Relaxed crystal structures

DySbTe3 (R3m), relaxed in r2SCAN+rVV10:
{"group": "R3m", "cell": {"a": 4.305, "c": 31.057}, "sites": [["Dy", "3a", 0, 0, 0], ["Sb", "3a", 0, 0, 0.203], ["Te", "3a", 0, 0, 0.3864], ["Te", "3a", 0, 0, 0.6043], ["Te", "3a", 0, 0, 0.8172]]}

Mg3BiSb (P3m1), relaxed in r2SCAN+rVV10:
{"group": "P3m1", "cell": {"a": 4.599, "c": 7.295}, "sites": [["Mg", "1a", 0, 0, 0], ["Mg", "1b", "1/3", "2/3", 0.2624], ["Mg", "1c", "2/3", "1/3", 0.6403], ["Bi", "1a", 0, 0, 0.412], ["Sb", "1b", "1/3", "2/3", 0.8627]]}
